Relaxed point defects in ScZn3N3 (P63/mmc)

Each is one defect in a periodic cell, named by the atoms that it adds and removes. Nearby atoms may have rearranged, and its site needn't be the most stable one. Unless it was free, the lattice is the bulk crystal's, which may come from another functional.

Zn in place of one N atom (N53Sc18Zn55, charge -2, atomic moments summing to 0.7 μB), loosely relaxed in r2SCAN:
126
Lattice="9.9057 0 0 4.9529 8.5786 0 0 0 16.8888" pbc="T T T"
N 8.279 0.966 1.031
N 1.683 0.966 1.117
N 9.935 3.831 1.117
N 4.953 0.971 1.187
N 3.319 3.822 1.236
N 6.633 3.84 1.179
N 4.993 6.681 1.183
N 8.276 6.681 1.203
N 11.573 6.662 1.19
Zn 6.689 1.912 2.03
Zn 13.255 7.695 2.04
Zn 3.236 1.92 2.136
Zn 9.949 1.93 2.089
Zn 11.536 4.705 2.142
Zn 9.923 7.635 2.105
Zn 5.002 4.791 2.172
Zn 8.311 4.751 2.178
Zn 6.625 7.678 2.177
Zn 4.831 1.07 4.035
N 6.709 1.88 3.962
Zn 11.597 6.507 4.047
N 13.24 7.723 3.98
Zn 8.81 1.265 4.106
N 9.97 7.663 4.14
Zn 1.336 1.12 4.224
N 3.143 1.921 4.216
Zn 9.893 3.454 4.227
Zn 3.34 3.836 4.223
N 11.489 4.62 4.219
N 8.349 4.727 4.216
N 4.996 4.788 4.219
Zn 8.274 6.68 4.231
N 6.624 7.728 4.216
Zn 6.655 3.782 4.253
Zn 4.963 6.728 4.25
Zn 6.851 0.149 4.956
Zn 3.291 1.895 6.278
Zn 9.874 1.884 6.309
Zn 8.332 4.746 6.264
Zn 4.972 4.774 6.277
Zn 11.544 4.756 6.28
Zn 6.631 7.699 6.264
Zn 9.964 7.66 6.311
Zn 6.656 1.928 6.448
Zn 13.256 7.651 6.434
N 3.317 3.817 7.216
N 6.629 3.82 7.215
N 4.977 6.685 7.212
N 8.29 6.689 7.199
N 1.682 0.97 7.308
N 4.893 0.997 7.344
N 9.938 3.828 7.311
N 11.569 6.598 7.342
N 8.351 1.006 7.519
Sc 6.636 5.734 8.433
Sc 0.043 0.042 8.541
Sc 3.327 0.02 8.49
Sc 6.637 0.016 8.521
Sc 1.668 2.867 8.482
Sc 4.944 2.855 8.492
Sc 8.318 2.872 8.545
Sc 3.299 5.71 8.489
Sc 9.936 5.728 8.488
N 4.978 4.779 9.721
N 3.328 1.933 9.767
N 6.616 1.922 9.772
N 9.963 1.938 9.811
N 8.272 4.791 9.755
N 11.596 4.774 9.765
N 6.636 7.627 9.754
N 9.932 7.639 9.756
N 13.228 7.624 9.771
Zn 6.612 3.839 10.634
Zn 4.982 6.663 10.633
Zn 8.271 6.679 10.638
Zn 1.706 0.971 10.666
Zn 4.966 0.964 10.656
Zn 8.272 0.96 10.664
Zn 3.325 3.824 10.659
Zn 9.952 3.85 10.664
Zn 11.575 6.675 10.656
N 1.68 0.964 12.679
N 4.977 0.964 12.676
N 8.281 0.968 12.678
Zn 3.328 1.921 12.672
Zn 6.625 1.921 12.664
Zn 9.935 1.923 12.663
N 3.329 3.827 12.681
N 6.625 3.826 12.67
N 9.931 3.832 12.678
Zn 4.977 4.779 12.661
Zn 8.273 4.778 12.658
Zn 11.584 4.781 12.672
N 4.976 6.683 12.669
N 8.277 6.684 12.668
N 11.58 6.687 12.677
Zn 6.624 7.634 12.659
Zn 9.925 7.635 12.668
Zn 13.232 7.636 12.665
Zn 1.693 0.952 14.682
Zn 4.963 0.974 14.691
Zn 8.274 0.962 14.684
Zn 3.343 3.835 14.696
Zn 6.611 3.839 14.694
Zn 9.928 3.849 14.681
Zn 4.981 6.666 14.694
Zn 8.27 6.68 14.687
Zn 11.581 6.669 14.692
N 3.332 1.93 15.593
N 6.614 1.927 15.585
N 9.946 1.929 15.559
N 4.975 4.78 15.619
N 8.277 4.788 15.585
N 11.595 4.78 15.593
N 6.635 7.632 15.585
N 9.927 7.637 15.585
N 13.231 7.623 15.585
Sc 0.033 0.017 16.815
Sc 3.324 0.013 16.849
Sc 6.626 0.008 16.805
Sc 1.67 2.871 16.802
Sc 8.289 2.878 16.812
Sc 9.929 5.73 16.849
Sc 4.968 2.878 16.869
Sc 3.326 5.724 16.873
Sc 6.637 5.738 16.882

Zn in place of one Sc atom (N54Sc17Zn55, charge -1), relaxed in r2SCAN:
126
Lattice="9.9057 0 0 4.9529 8.5786 0 0 0 16.8888" pbc="T T T"
Zn 0.013 0.004 0.002
Sc 3.276 0.002 0
Sc 11.541 2.837 0
Sc 4.952 2.864 0
N 4.95 0.951 1.244
N 3.299 3.812 1.248
N 1.672 0.967 1.281
N 8.229 0.969 1.279
N 6.6 3.809 1.25
N 9.902 3.808 1.251
N 4.952 6.648 1.278
N 8.251 6.673 1.254
N 11.558 6.674 1.25
Zn 3.313 1.915 2.18
Zn 6.59 1.916 2.18
Zn 9.907 1.866 2.163
Zn 4.955 4.752 2.177
Zn 8.246 4.762 2.169
Zn 11.564 4.765 2.169
Zn 6.573 7.648 2.162
Zn 9.907 7.635 2.169
Zn 13.246 7.651 2.159
Zn 1.652 0.955 4.195
Zn 4.953 0.953 4.219
Zn 8.254 0.954 4.196
N 3.303 1.907 4.233
N 6.602 1.907 4.233
N 9.904 1.906 4.23
Zn 3.301 3.814 4.22
Zn 6.605 3.814 4.219
Zn 9.906 3.811 4.191
N 4.952 4.764 4.231
N 8.255 4.767 4.223
N 11.555 4.766 4.222
Zn 4.953 6.672 4.194
Zn 8.253 6.674 4.193
Zn 11.559 6.674 4.191
N 6.603 7.626 4.23
N 9.905 7.624 4.222
N 13.207 7.625 4.229
Zn 3.3 1.906 6.264
Zn 6.605 1.907 6.263
Zn 9.904 1.907 6.258
Zn 4.953 4.769 6.261
Zn 8.258 4.769 6.258
Zn 11.553 4.769 6.258
Zn 6.604 7.626 6.257
Zn 9.906 7.621 6.258
Zn 13.208 7.627 6.257
N 1.648 0.952 7.199
N 4.951 0.95 7.196
N 8.25 0.953 7.201
N 3.299 3.813 7.199
N 6.602 3.813 7.198
N 9.904 3.813 7.198
N 4.951 6.67 7.199
N 8.253 6.671 7.198
N 11.553 6.67 7.197
Sc 0 0 8.444
Sc 3.303 0.003 8.443
Sc 6.603 0 8.444
Sc 1.651 2.86 8.444
Sc 4.954 2.858 8.444
Sc 8.255 2.862 8.445
Sc 6.605 5.721 8.445
Sc 9.906 5.722 8.444
Sc 13.208 5.724 8.443
N 3.307 1.912 9.69
N 6.607 1.91 9.689
N 9.909 1.911 9.686
N 4.956 4.768 9.687
N 8.258 4.77 9.691
N 11.562 4.769 9.688
N 6.609 7.63 9.686
N 9.907 7.631 9.69
N 13.21 7.63 9.687
Zn 1.651 0.956 10.628
Zn 4.955 0.961 10.629
Zn 8.257 0.955 10.629
Zn 3.307 3.813 10.629
Zn 6.601 3.812 10.629
Zn 9.907 3.812 10.624
Zn 4.953 6.674 10.627
Zn 8.254 6.676 10.625
Zn 11.558 6.675 10.623
N 1.652 0.953 12.656
N 4.954 0.955 12.666
N 8.256 0.953 12.656
Zn 3.299 1.904 12.693
Zn 6.607 1.905 12.698
Zn 9.906 1.906 12.691
N 3.305 3.812 12.666
N 6.604 3.813 12.665
N 9.908 3.814 12.654
Zn 4.953 4.768 12.697
Zn 8.254 4.765 12.668
Zn 11.558 4.764 12.668
N 4.954 6.673 12.655
N 8.258 6.672 12.655
N 11.555 6.671 12.652
Zn 6.605 7.624 12.688
Zn 9.905 7.627 12.669
Zn 13.206 7.624 12.69
Zn 1.616 0.934 14.723
Zn 4.954 0.949 14.72
Zn 8.295 0.928 14.726
Zn 3.296 3.818 14.72
Zn 6.613 3.82 14.719
Zn 9.905 3.83 14.707
Zn 4.95 6.721 14.722
Zn 8.266 6.666 14.71
Zn 11.543 6.665 14.705
N 3.299 1.908 15.637
N 6.614 1.909 15.637
N 9.909 1.935 15.606
N 4.957 4.778 15.637
N 8.26 4.771 15.634
N 11.559 4.768 15.64
N 6.625 7.617 15.606
N 9.908 7.631 15.639
N 13.181 7.611 15.599
Sc 8.275 2.825 16.887
Sc 9.903 5.722 16.883
Sc 6.587 5.758 16.887
Sc 13.219 5.751 16.883
Sc 11.587 8.576 16.883

Sc in place of one N atom (N53Sc19Zn54, charge +2), loosely relaxed in r2SCAN:
126
Lattice="9.9057 0 0 4.9529 8.5786 0 0 0 16.8888" pbc="T T T"
Sc 4.938 2.88 0.017
Sc 6.583 5.747 0.038
Sc 13.195 5.722 -0.001
N 4.939 0.943 1.243
N 8.243 0.86 1.216
N 9.887 3.792 1.187
N 4.894 6.634 1.199
N 8.317 6.631 1.232
N 11.472 6.603 1.206
N 1.625 0.829 1.278
N 3.272 3.805 1.26
N 6.594 3.811 1.264
Zn 3.286 1.949 2.174
Zn 6.612 1.915 2.175
Zn 9.895 2.044 2.178
Zn 11.501 4.727 2.194
Zn 4.93 4.828 2.216
Zn 8.279 4.753 2.205
Zn 9.958 7.603 2.166
Zn 12.525 7.806 2.264
Zn 7.51 7.938 2.419
Sc 5.041 8.033 2.717
N 13.328 7.768 4.132
Zn 4.959 1.001 4.236
N 3.21 1.881 4.224
N 6.708 1.881 4.226
Zn 3.297 3.813 4.22
Zn 6.603 3.811 4.205
N 8.315 4.697 4.237
N 11.5 4.715 4.229
N 4.952 4.773 4.234
N 9.919 7.642 4.22
N 6.542 7.775 4.184
Zn 8.585 1.279 4.295
Zn 9.907 3.539 4.324
Zn 1.319 1.319 4.358
Zn 8.279 6.615 4.441
Zn 11.591 6.651 4.377
Zn 4.957 6.583 4.875
Zn 3.293 1.904 6.285
Zn 6.616 1.905 6.281
Zn 9.891 1.955 6.348
Zn 4.954 4.557 6.308
Zn 8.275 4.707 6.286
Zn 11.532 4.72 6.281
Zn 9.925 7.688 6.298
Zn 6.704 7.78 6.305
Zn 13.12 7.773 6.305
N 4.952 6.703 7.018
N 8.258 6.687 7.136
N 11.561 6.684 7.14
N 4.951 0.975 7.203
N 3.284 3.803 7.206
N 6.616 3.805 7.212
N 1.662 0.982 7.285
N 8.235 0.979 7.282
N 9.9 3.838 7.288
Sc 6.618 5.736 8.422
Sc 9.902 5.732 8.45
Sc 13.198 5.73 8.423
Sc 3.314 0.03 8.502
Sc 6.598 0.028 8.505
Sc 9.909 0.035 8.48
Sc 4.958 2.843 8.501
Sc 8.25 2.871 8.493
Sc 11.561 2.872 8.485
N 3.316 1.922 9.724
N 6.596 1.92 9.727
N 9.908 1.914 9.713
N 4.958 4.791 9.652
N 8.245 4.798 9.681
N 11.573 4.797 9.678
N 6.604 7.63 9.675
N 9.908 7.64 9.695
N 13.212 7.629 9.674
Zn 1.652 0.954 10.633
Zn 8.254 0.951 10.636
Zn 3.308 3.85 10.629
Zn 6.601 3.85 10.635
Zn 9.907 3.842 10.623
Zn 4.953 6.673 10.612
Zn 8.251 6.678 10.626
Zn 11.56 6.675 10.624
Zn 4.953 0.954 10.657
N 1.653 0.952 12.647
N 8.257 0.953 12.648
Zn 3.301 1.91 12.634
Zn 6.607 1.91 12.646
Zn 9.909 1.908 12.625
N 9.909 3.813 12.647
N 4.956 6.67 12.641
N 8.257 6.672 12.647
N 11.559 6.673 12.643
N 4.954 0.955 12.662
N 3.306 3.816 12.659
N 6.607 3.815 12.667
Zn 4.957 4.764 12.653
Zn 8.258 4.765 12.654
Zn 11.56 4.766 12.655
Zn 6.605 7.622 12.652
Zn 9.907 7.623 12.67
Zn 13.211 7.622 12.659
Zn 8.251 0.968 14.65
Zn 1.641 0.957 14.651
Zn 4.931 1 14.656
Zn 3.304 3.817 14.689
Zn 6.591 3.832 14.703
Zn 9.896 3.804 14.669
Zn 4.948 6.627 14.665
Zn 8.226 6.642 14.667
Zn 11.556 6.65 14.663
N 3.284 1.903 15.63
N 6.594 1.906 15.625
N 9.901 1.891 15.624
N 11.545 4.748 15.617
N 8.245 4.757 15.635
N 6.599 7.614 15.602
N 9.889 7.63 15.585
N 13.19 7.616 15.589
N 4.944 4.76 15.655
Sc 6.562 0.025 16.745
Sc 3.299 0.011 16.761
Sc 11.548 2.881 16.836
Sc 9.892 5.706 16.84
Sc 14.828 8.559 16.75
Sc 8.24 2.878 16.852

Sc in place of one N atom (N53Sc19Zn54, charge +4), loosely relaxed in r2SCAN:
126
Lattice="9.9057 0 0 4.9529 8.5786 0 0 0 16.8888" pbc="T T T"
Sc 4.947 2.896 0.018
Sc 13.212 5.746 0.011
Sc 6.59 5.755 0.025
N 4.948 0.946 1.24
N 9.899 3.821 1.244
N 4.932 6.633 1.202
N 8.325 6.638 1.214
N 11.474 6.633 1.206
N 3.283 3.815 1.26
N 6.609 3.816 1.26
N 1.553 0.856 1.45
N 8.341 0.857 1.425
Zn 9.9 2.069 2.11
Zn 6.604 1.939 2.182
Zn 3.298 1.951 2.181
Zn 4.946 4.83 2.221
Zn 8.266 4.772 2.207
Zn 11.543 4.762 2.198
Zn 9.918 7.605 2.175
Zn 12.433 7.82 2.353
Zn 7.441 7.861 2.394
Sc 4.974 8.026 2.682
Zn 4.95 0.966 4.231
N 3.24 1.886 4.228
N 6.663 1.886 4.227
Zn 3.309 3.809 4.216
Zn 6.6 3.81 4.21
N 8.303 4.697 4.233
N 11.516 4.701 4.23
N 4.955 4.768 4.235
N 9.907 7.619 4.218
N 6.518 7.738 4.173
N 13.298 7.725 4.167
Zn 9.909 3.61 4.317
Zn 1.442 1.194 4.399
Zn 8.447 1.171 4.383
Zn 8.261 6.615 4.44
Zn 11.558 6.62 4.42
Zn 4.956 6.575 4.852
Zn 3.332 1.922 6.283
Zn 6.57 1.923 6.282
Zn 4.953 4.574 6.309
Zn 8.244 4.718 6.284
Zn 11.564 4.722 6.284
Zn 6.691 7.717 6.318
Zn 9.912 7.685 6.287
Zn 13.123 7.71 6.321
Zn 9.897 1.944 6.383
N 4.951 6.686 7.036
N 1.635 0.991 7.143
N 8.256 0.987 7.149
N 8.259 6.678 7.131
N 11.549 6.677 7.14
N 4.949 0.965 7.205
N 3.292 3.801 7.213
N 6.607 3.801 7.213
N 9.901 3.81 7.176
Sc 6.618 5.721 8.431
Sc 9.907 5.731 8.429
Sc 13.201 5.717 8.432
Sc 3.325 0.023 8.483
Sc 6.584 0.021 8.484
Sc 9.905 0.013 8.481
Sc 1.672 2.878 8.487
Sc 4.956 2.852 8.504
Sc 8.231 2.879 8.491
N 6.601 7.635 9.647
N 13.215 7.635 9.649
N 3.303 1.913 9.695
N 6.608 1.913 9.7
N 9.908 1.911 9.678
N 4.957 4.788 9.661
N 8.256 4.786 9.661
N 11.561 4.786 9.66
N 9.907 7.638 9.666
Zn 1.645 0.954 10.627
Zn 8.262 0.953 10.63
Zn 3.304 3.845 10.632
Zn 6.605 3.845 10.635
Zn 9.906 3.83 10.62
Zn 4.953 6.674 10.615
Zn 8.252 6.675 10.62
Zn 11.561 6.674 10.62
Zn 4.954 0.954 10.65
N 1.653 0.952 12.645
N 8.258 0.953 12.646
Zn 3.3 1.908 12.632
Zn 6.609 1.908 12.635
Zn 9.908 1.906 12.629
N 9.909 3.813 12.642
Zn 4.955 4.762 12.638
Zn 8.258 4.764 12.649
Zn 11.558 4.765 12.648
N 4.956 6.671 12.64
N 8.257 6.673 12.644
N 11.561 6.673 12.642
Zn 6.604 7.623 12.648
N 4.956 0.955 12.656
N 3.304 3.814 12.655
N 6.608 3.815 12.659
Zn 9.907 7.622 12.666
Zn 13.212 7.624 12.652
Zn 4.947 1.016 14.649
Zn 1.652 0.976 14.651
Zn 8.25 0.987 14.651
Zn 3.314 3.837 14.676
Zn 6.589 3.846 14.682
Zn 9.903 3.807 14.657
Zn 4.956 6.637 14.653
Zn 8.23 6.656 14.663
Zn 11.576 6.658 14.66
N 3.29 1.913 15.65
N 4.951 4.777 15.649
N 8.259 4.766 15.637
N 11.549 4.763 15.633
N 6.606 7.641 15.631
N 9.903 7.649 15.605
N 13.205 7.644 15.623
N 6.611 1.918 15.65
N 9.908 1.904 15.65
Sc 14.846 8.569 16.737
Sc 3.343 0.017 16.77
Sc 6.55 0.019 16.764
Sc 8.231 2.931 16.829
Sc 11.578 2.928 16.819
Sc 9.904 5.72 16.851

Sc in place of one N atom (N53Sc19Zn54, charge -2), loosely relaxed in r2SCAN:
126
Lattice="9.9057 0 0 4.9529 8.5786 0 0 0 16.8888" pbc="T T T"
N 1.7 0.972 1.081
N 8.292 0.982 1.122
N 9.946 3.836 1.089
N 4.945 0.964 1.19
N 3.328 3.819 1.219
N 6.626 3.848 1.181
N 5.003 6.676 1.168
N 8.283 6.685 1.189
N 11.554 6.652 1.174
Zn 6.623 1.934 2.012
Zn 13.243 7.633 1.954
Zn 3.205 1.933 2.14
Zn 10.055 1.984 2.116
Zn 11.545 4.631 2.122
Zn 9.902 7.628 2.108
Zn 8.325 4.749 2.19
Zn 4.997 4.808 2.176
Zn 6.631 7.684 2.193
Zn 11.509 6.402 3.909
N 13.076 7.577 3.859
Zn 4.739 1.023 4.002
Sc 8.5 1.065 4.033
N 6.531 1.826 3.955
Zn 1.289 1.122 4.234
N 3.108 1.912 4.223
Zn 3.342 3.822 4.239
Zn 6.636 3.757 4.243
N 11.469 4.561 4.222
N 8.335 4.701 4.213
N 4.983 4.799 4.217
Zn 8.225 6.639 4.249
N 9.944 7.629 4.214
N 6.601 7.704 4.216
Zn 9.875 3.385 4.251
Zn 4.894 6.76 4.273
Zn 11.586 8.502 5.077
Zn 3.299 1.881 6.273
Zn 9.891 1.883 6.289
Zn 8.352 4.696 6.261
Zn 4.991 4.79 6.27
Zn 11.53 4.787 6.266
Zn 6.599 7.734 6.263
Zn 6.826 1.932 6.387
Zn 9.818 7.579 6.392
Zn 13.407 7.835 6.425
N 3.33 3.831 7.197
N 6.64 3.82 7.216
N 4.991 6.69 7.239
N 8.255 6.674 7.244
N 1.712 0.982 7.35
N 4.947 0.977 7.277
N 9.959 3.853 7.348
N 11.569 6.653 7.292
N 8.377 1.03 7.592
Sc 4.991 2.867 8.442
Sc 6.655 5.749 8.431
Sc 3.324 5.753 8.445
Sc 3.325 0.04 8.517
Sc 6.643 0.019 8.521
Sc 1.696 2.896 8.469
Sc 9.948 5.717 8.515
Sc 0.066 0.075 8.593
Sc 8.341 2.882 8.574
N 3.352 1.944 9.748
N 4.996 4.791 9.707
N 6.627 1.942 9.772
N 9.979 1.95 9.841
N 8.292 4.804 9.777
N 11.612 4.793 9.754
N 6.657 7.647 9.778
N 13.248 7.632 9.778
N 9.957 7.659 9.768
Zn 4.989 0.998 10.649
Zn 3.362 3.848 10.619
Zn 6.616 3.853 10.634
Zn 4.994 6.662 10.632
Zn 8.3 6.7 10.642
Zn 1.726 1.005 10.676
Zn 8.266 0.968 10.672
Zn 9.977 3.853 10.672
Zn 11.61 6.684 10.65
N 3.343 3.841 12.646
Zn 8.288 4.793 12.646
Zn 6.641 7.646 12.642
N 1.692 0.977 12.681
N 4.991 0.981 12.671
N 8.29 0.978 12.688
Zn 3.342 1.936 12.662
Zn 6.639 1.937 12.664
Zn 9.942 1.932 12.66
N 6.64 3.84 12.675
N 9.943 3.842 12.682
Zn 4.992 4.791 12.655
Zn 11.598 4.792 12.662
N 4.992 6.694 12.673
N 8.295 6.699 12.674
N 11.596 6.699 12.672
Zn 13.249 7.646 12.661
Zn 9.944 7.652 12.653
Zn 1.697 0.951 14.671
Zn 4.974 0.983 14.678
Zn 8.283 0.969 14.693
Zn 3.356 3.841 14.655
Zn 6.628 3.844 14.698
Zn 9.922 3.854 14.676
Zn 4.994 6.675 14.694
Zn 8.278 6.688 14.685
Zn 11.589 6.683 14.679
N 3.341 1.94 15.57
N 6.624 1.927 15.6
N 9.946 1.93 15.564
N 4.975 4.779 15.607
N 8.281 4.791 15.588
N 11.607 4.783 15.567
N 6.639 7.641 15.587
N 9.941 7.649 15.577
N 13.236 7.633 15.596
Sc 0.045 0.022 16.826
Sc 3.324 0.016 16.839
Sc 6.614 0.012 16.802
Sc 1.679 2.869 16.759
Sc 8.296 2.879 16.837
Sc 3.326 5.711 16.842
Sc 9.935 5.729 16.839
Sc 4.964 2.887 16.853
Sc 6.645 5.741 16.884

Sc in place of one N atom (N53Sc19Zn54, charge -4), loosely relaxed in r2SCAN:
126
Lattice="9.9057 0 0 4.9529 8.5786 0 0 0 16.8888" pbc="T T T"
Sc 4.957 2.666 0.143
N 9.904 3.701 0.741
N 1.649 0.695 0.927
N 8.278 0.692 0.947
N 4.963 6.543 1.106
N 8.333 6.485 1.139
N 11.521 6.48 1.117
N 5.071 0.771 1.196
N 3.339 3.717 1.187
N 6.617 3.688 1.225
Zn 6.781 7.324 1.938
Zn 13.053 7.325 1.962
Zn 11.581 4.697 2.125
Zn 6.81 1.743 2.213
Zn 8.244 4.653 2.186
Zn 4.953 4.759 2.205
Zn 9.927 7.516 2.181
Zn 2.546 2.136 2.402
Sc 9.924 0.466 2.463
Zn 9.985 2.995 2.695
N 6.483 8.172 3.649
N 13.334 8.219 3.681
Zn 9.936 4.934 4.036
Zn 4.88 1.176 4.095
Zn 8.532 1.72 4.243
N 4.945 5.079 4.218
N 9.899 7.812 4.237
N 6.591 2.118 4.291
Zn 3.265 4.1 4.3
Zn 6.602 4.052 4.252
N 3.246 2.154 4.373
Zn 7.982 7.19 4.365
Zn 11.824 7.232 4.365
Zn 1.344 1.503 4.482
N 8.077 5.266 4.486
Zn 4.96 7.083 4.515
N 11.734 5.332 4.594
Zn 3.302 1.923 6.346
Zn 6.595 1.897 6.282
Zn 4.947 4.846 6.294
Zn 9.904 7.635 6.285
Zn 9.846 1.906 6.359
Zn 8.251 4.795 6.359
Zn 11.527 4.792 6.42
Zn 13.389 7.65 6.408
Zn 6.418 7.659 6.413
N 4.948 0.952 7.255
N 3.307 3.818 7.306
N 6.584 3.81 7.279
N 9.886 3.827 7.341
N 8.236 6.704 7.325
N 1.651 0.946 7.393
N 8.235 0.945 7.353
N 11.554 6.711 7.354
N 4.943 6.599 7.559
Sc 11.542 2.847 8.519
Sc 4.951 2.873 8.49
Sc 8.245 2.864 8.505
Sc 6.595 5.711 8.546
Sc 9.894 5.738 8.521
Sc 8.246 8.564 8.495
Sc 11.557 8.566 8.489
Sc 0 -0.001 8.615
Sc 3.296 5.71 8.557
N 3.309 1.892 9.761
N 6.6 1.897 9.753
N 9.905 1.895 9.791
N 4.952 4.705 9.816
N 8.255 4.746 9.781
N 11.548 4.743 9.788
N 6.612 7.611 9.809
N 9.901 7.618 9.769
N 13.196 7.616 9.809
Zn 4.957 0.933 10.633
Zn 1.677 0.935 10.667
Zn 8.231 0.94 10.659
Zn 3.286 3.764 10.673
Zn 6.617 3.769 10.673
Zn 9.898 3.798 10.674
Zn 4.947 6.613 10.661
Zn 11.538 6.649 10.659
Zn 8.264 6.652 10.665
N 4.971 0.86 12.642
N 8.272 0.86 12.646
Zn 4.959 4.648 12.647
N 4.96 6.56 12.649
N 8.269 6.584 12.647
N 11.568 6.574 12.642
N 1.672 0.854 12.655
Zn 3.322 1.806 12.655
Zn 6.617 1.81 12.662
Zn 9.927 1.815 12.7
N 3.31 3.707 12.682
N 6.615 3.714 12.679
N 9.912 3.722 12.667
Zn 8.259 4.676 12.73
Zn 11.568 4.665 12.725
Zn 6.606 7.521 12.67
Zn 9.921 7.534 12.682
Zn 13.219 7.528 12.671
Zn 8.228 0.832 14.648
Zn 4.965 6.466 14.64
Zn 1.728 0.817 14.657
Zn 4.964 0.854 14.667
Zn 3.356 3.625 14.706
Zn 6.592 3.623 14.705
Zn 9.905 3.679 14.689
Zn 11.568 6.544 14.655
Zn 8.265 6.566 14.663
N 9.924 1.736 15.451
N 8.227 4.644 15.495
N 11.612 4.631 15.487
N 13.228 7.449 15.469
N 6.622 7.451 15.484
N 9.924 7.506 15.51
N 3.353 1.761 15.583
N 6.601 1.759 15.557
N 4.978 4.6 15.597
Sc 4.971 8.387 16.604
Sc 1.585 2.659 16.819
Sc 3.31 5.512 16.768
Sc 6.62 5.512 16.769
Sc 9.901 5.569 16.767
Sc 8.312 8.508 16.845
Sc 11.564 8.47 16.778
Sc 8.316 2.649 16.87

Sc in place of one N atom (N53Sc19Zn54, charge +3, atomic moments summing to 0.7 μB), loosely relaxed in r2SCAN:
126
Lattice="9.9057 0 0 4.9529 8.5786 0 0 0 16.8888" pbc="T T T"
Sc 4.946 2.888 0.014
Sc 6.59 5.747 0.028
Sc 13.214 5.74 0.015
N 4.947 0.946 1.241
N 9.896 3.806 1.21
N 4.934 6.637 1.196
N 8.325 6.629 1.217
N 11.477 6.622 1.212
N 8.297 0.846 1.323
N 3.286 3.809 1.264
N 6.604 3.811 1.263
N 1.589 0.84 1.351
Zn 9.897 2.058 2.148
Zn 3.29 1.941 2.175
Zn 6.609 1.933 2.178
Zn 11.53 4.746 2.194
Zn 4.946 4.836 2.218
Zn 8.273 4.76 2.203
Zn 9.918 7.603 2.169
Zn 12.429 7.839 2.345
Zn 7.442 7.873 2.383
Sc 4.972 8.033 2.688
Zn 4.949 0.982 4.234
N 3.221 1.884 4.225
N 6.681 1.883 4.226
Zn 3.304 3.811 4.216
Zn 6.599 3.812 4.214
N 8.308 4.697 4.234
N 11.503 4.697 4.23
N 4.952 4.772 4.235
N 9.91 7.629 4.218
N 6.516 7.76 4.163
N 13.3 7.751 4.159
Zn 9.903 3.562 4.301
Zn 1.38 1.25 4.363
Zn 8.513 1.231 4.35
Zn 8.262 6.619 4.435
Zn 11.561 6.622 4.414
Zn 4.954 6.584 4.849
Zn 3.31 1.912 6.282
Zn 6.595 1.913 6.283
Zn 4.952 4.582 6.312
Zn 8.264 4.715 6.282
Zn 11.546 4.718 6.282
Zn 9.913 7.689 6.292
Zn 13.124 7.747 6.313
Zn 6.691 7.752 6.307
Zn 9.899 1.946 6.365
N 4.951 6.698 7.024
N 8.255 6.684 7.13
N 11.554 6.682 7.136
N 1.649 0.988 7.221
N 4.95 0.971 7.202
N 8.247 0.987 7.226
N 3.289 3.802 7.207
N 6.611 3.803 7.209
N 9.901 3.821 7.232
Sc 6.62 5.727 8.426
Sc 9.906 5.73 8.438
Sc 13.198 5.724 8.426
Sc 3.317 0.026 8.491
Sc 6.593 0.025 8.494
Sc 9.907 0.025 8.481
Sc 4.956 2.849 8.501
Sc 1.664 2.876 8.487
Sc 8.241 2.878 8.491
N 3.309 1.916 9.71
N 6.604 1.916 9.713
N 9.908 1.912 9.697
N 4.957 4.79 9.656
N 8.251 4.793 9.672
N 11.567 4.792 9.67
N 6.602 7.632 9.662
N 9.908 7.637 9.68
N 13.215 7.631 9.664
Zn 1.649 0.953 10.633
Zn 8.259 0.952 10.635
Zn 3.306 3.846 10.632
Zn 6.603 3.847 10.634
Zn 9.906 3.836 10.621
Zn 4.954 6.673 10.615
Zn 8.252 6.677 10.624
Zn 11.562 6.675 10.624
Zn 4.954 0.953 10.652
N 1.652 0.952 12.648
N 8.259 0.952 12.649
Zn 3.301 1.906 12.634
Zn 6.608 1.907 12.638
Zn 9.908 1.907 12.629
N 9.909 3.814 12.644
Zn 4.955 4.76 12.646
N 4.956 6.668 12.642
N 8.257 6.672 12.646
N 11.561 6.672 12.646
N 4.956 0.952 12.659
N 3.305 3.812 12.66
N 6.608 3.812 12.663
Zn 8.257 4.764 12.653
Zn 11.559 4.764 12.652
Zn 6.604 7.622 12.653
Zn 9.908 7.621 12.669
Zn 13.212 7.622 12.656
Zn 1.649 0.97 14.652
Zn 4.948 1.003 14.653
Zn 8.254 0.977 14.652
Zn 3.312 3.828 14.688
Zn 6.594 3.835 14.693
Zn 9.903 3.813 14.661
Zn 4.957 6.632 14.659
Zn 8.234 6.652 14.666
Zn 11.574 6.653 14.665
N 3.293 1.905 15.64
N 6.608 1.908 15.64
N 9.908 1.908 15.634
N 8.256 4.76 15.635
N 11.554 4.756 15.631
N 6.609 7.628 15.616
N 9.904 7.64 15.599
N 13.204 7.628 15.609
N 4.952 4.77 15.651
Sc 14.848 8.577 16.731
Sc 3.326 0.018 16.765
Sc 6.57 0.02 16.76
Sc 8.237 2.905 16.841
Sc 11.57 2.905 16.834
Sc 9.904 5.714 16.845
